Relaxed crystal structures

Sr2MnFeO6 (P4/mmm), relaxed in r2SCAN:
{"group": "P4/mmm", "cell": {"a": 3.805, "c": 7.67}, "sites": [["Sr", "2h", 0.5, 0.5, 0.2482], ["Mn", "1a", 0, 0, 0], ["Fe", "1b", 0, 0, 0.5], ["O", "2f", 0, 0.5, 0], ["O", "2e", 0, 0.5, 0.5], ["O", "2g", 0, 0, 0.2495]]}

Sr2MnFeO6 (P3m1), relaxed in r2SCAN+U:
{"group": "P3m1", "cell": {"a": 5.468, "c": 9.151}, "sites": [["Sr", "1a", 0, 0, 0], ["Sr", "1a", 0, 0, 0.4893], ["Sr", "1b", "1/3", "2/3", 0.2294], ["Sr", "1c", "2/3", "1/3", 0.7415], ["Mn", "1b", "1/3", "2/3", 0.8715], ["Mn", "1c", "2/3", "1/3", 0.0976], ["Fe", "1b", "1/3", "2/3", 0.5971], ["Fe", "1c", "2/3", "1/3", 0.3715], ["O", "3d", 0.1807, 0.8193, 0.7331], ["O", "3d", 0.4968, 0.5032, 0.4857], ["O", "3d", 0.4996, 0.5004, 0.9807], ["O", "3d", 0.8217, 0.1783, 0.2263]]}
